Relaxed surfaces of Ta2Ni3Pd3 (P4mm)

Miller indices refer to the conventional cell with roughly a = 3.7 Å, c = 7.7 Å. A slab's termination, or an adsorbate's site, needn't be the most stable one. Unless it was free, the lattice is the bulk crystal's, which may come from another functional.

A (001) slab (6 Ni, 6 Pd and 4 Ta atoms), relaxed in r2SCAN with the first 8 atoms held:
16
Lattice="3.7787 0 0 0 3.7787 0 0 0 28.1386" pbc="T T F"
Ni 1.889 0 11.178
Ni 0 1.889 11.178
Pd 0 0 12.991
Ta 1.889 1.889 13.039
Pd 1.889 0 15.099
Pd 0 1.889 15.099
Ta 0 0 17.071
Ni 1.889 1.889 17.116
Pd 1.889 0 7.575
Pd 0 1.889 7.575
Ta 0 0 9.443
Ni 1.889 1.889 9.411
Ni 1.889 0 18.848
Ni 0 1.889 18.848
Pd 0 0 20.648
Ta 1.889 1.889 20.635

A (112) slab (15 Ni, 15 Pd and 10 Ta atoms), relaxed in r2SCAN with the first 8 atoms held:
40
Lattice="5.3439 0 0 0 9.331 0 0 0 23.8335" pbc="T T F"
Pd 0 9.209 11.831
Pd 1.336 2.371 11.943
Pd 4.008 2.371 11.943
Ni 1.336 6.957 11.887
Ni 4.008 6.957 11.887
Ta 2.672 9.248 11.858
Ni 0 4.79 12.003
Ta 2.672 4.753 11.977
Pd 0 2.898 7.313
Pd 1.317 5.475 7.519
Pd 4.027 5.475 7.519
Ni 1.267 0.645 7.602
Ni 4.077 0.645 7.602
Ta 2.672 2.958 7.602
Ni 0 7.8 7.699
Ta 2.672 7.769 7.787
Pd 2.672 1.371 9.642
Ta 0 1.458 9.593
Pd 1.335 3.88 9.726
Pd 4.009 3.88 9.726
Ta 0 6.266 9.737
Ni 2.672 6.295 9.803
Ni 1.337 8.446 9.764
Ni 4.007 8.446 9.764
Pd 2.672 7.699 14.034
Pd 1.336 0.833 14.127
Pd 4.008 0.833 14.127
Ni 1.318 5.473 14.053
Ni 4.026 5.473 14.053
Ta 0 3.223 14.164
Ni 2.672 3.295 14.18
Ta 0 7.713 14.183
Ta 2.672 6.14 16.106
Ta 2.672 1.797 16.168
Ni 1.314 3.926 16.171
Ni 4.03 3.926 16.171
Ni 0 1.828 16.286
Pd 0 6.161 16.354
Pd 1.314 8.603 16.365
Pd 4.03 8.603 16.365

A (113) slab (18 Ni, 18 Pd and 12 Ta atoms), relaxed in r2SCAN with the first 20 atoms held:
48
Lattice="5.3439 0 0 2.672 11.0799 0 0 0 25.3999" pbc="T T F"
Pd 5.344 7.755 10.536
Ta 2.672 7.789 10.571
Pd 4.008 10.177 11.139
Pd 6.68 10.177 11.139
Ta 5.344 1.425 11.644
Ni 2.672 1.456 11.676
Ni 1.336 3.604 11.992
Ni 4.008 3.604 11.992
Pd 2.672 5.822 12.381
Ta 5.344 5.856 12.416
Pd 4.008 8.244 12.984
Pd 6.68 8.244 12.984
Ni 2.672 10.603 13.521
Ta 5.344 10.572 13.488
Ni 1.336 1.671 13.836
Ni 4.008 1.671 13.836
Pd 5.344 3.889 14.226
Ta 2.672 3.923 14.261
Pd 4.008 6.311 14.828
Pd 6.68 6.311 14.828
Pd 1.336 3.193 7.484
Pd 4.008 3.193 7.484
Ni 2.672 5.331 8.077
Ta 5.344 5.319 8.187
Ni 3.93 7.455 8.411
Ni 6.758 7.455 8.411
Pd 2.672 9.688 8.599
Ta 5.344 9.71 8.858
Pd 1.321 1.041 9.267
Pd 4.023 1.041 9.267
Ta 2.672 3.338 9.754
Ni 5.344 3.336 9.806
Ni 1.334 5.493 10.234
Ni 4.01 5.493 10.234
Ta 2.672 8.628 15.382
Ni 5.344 8.817 15.569
Ni 3.937 10.927 15.568
Ni 6.751 10.927 15.568
Ta 5.344 2.041 16.093
Pd 2.672 1.915 16.353
Pd 1.365 4.31 16.665
Pd 3.979 4.31 16.665
Ta 5.344 6.751 17.029
Ni 2.672 6.676 17.122
Ta 5.344 10.616 17.51
Ni 3.873 8.705 17.612
Ni 6.815 8.705 17.612
Pd 2.672 11.077 17.86

A (100) slab (9 Ni, 9 Pd and 6 Ta atoms), relaxed in r2SCAN with the first 8 atoms held:
24
Lattice="3.7787 0 0 0 7.6492 0 0 0 24.3468" pbc="T T F"
Ni 1.889 0.06 11.229
Ni 0 1.771 11.229
Ta 1.889 3.633 11.229
Pd 0 5.693 11.229
Ta 0 0.016 13.118
Ni 1.889 1.771 13.118
Pd 0 3.584 13.118
Pd 1.889 5.693 13.118
Pd 0 5.501 7.293
Ta 1.889 3.429 7.501
Ni 1.889 0.126 7.576
Ni 0 1.86 7.62
Pd 1.889 5.662 9.252
Ta 0 7.618 9.289
Ni 1.889 1.815 9.424
Pd 0 3.648 9.359
Ni 0 1.763 14.928
Ni 1.889 0.002 14.955
Ta 1.889 3.68 15.136
Pd 0 5.683 15.055
Ni 1.889 1.671 16.645
Ta 0 0.104 16.699
Pd 0 3.522 16.97
Pd 1.889 5.834 17.002
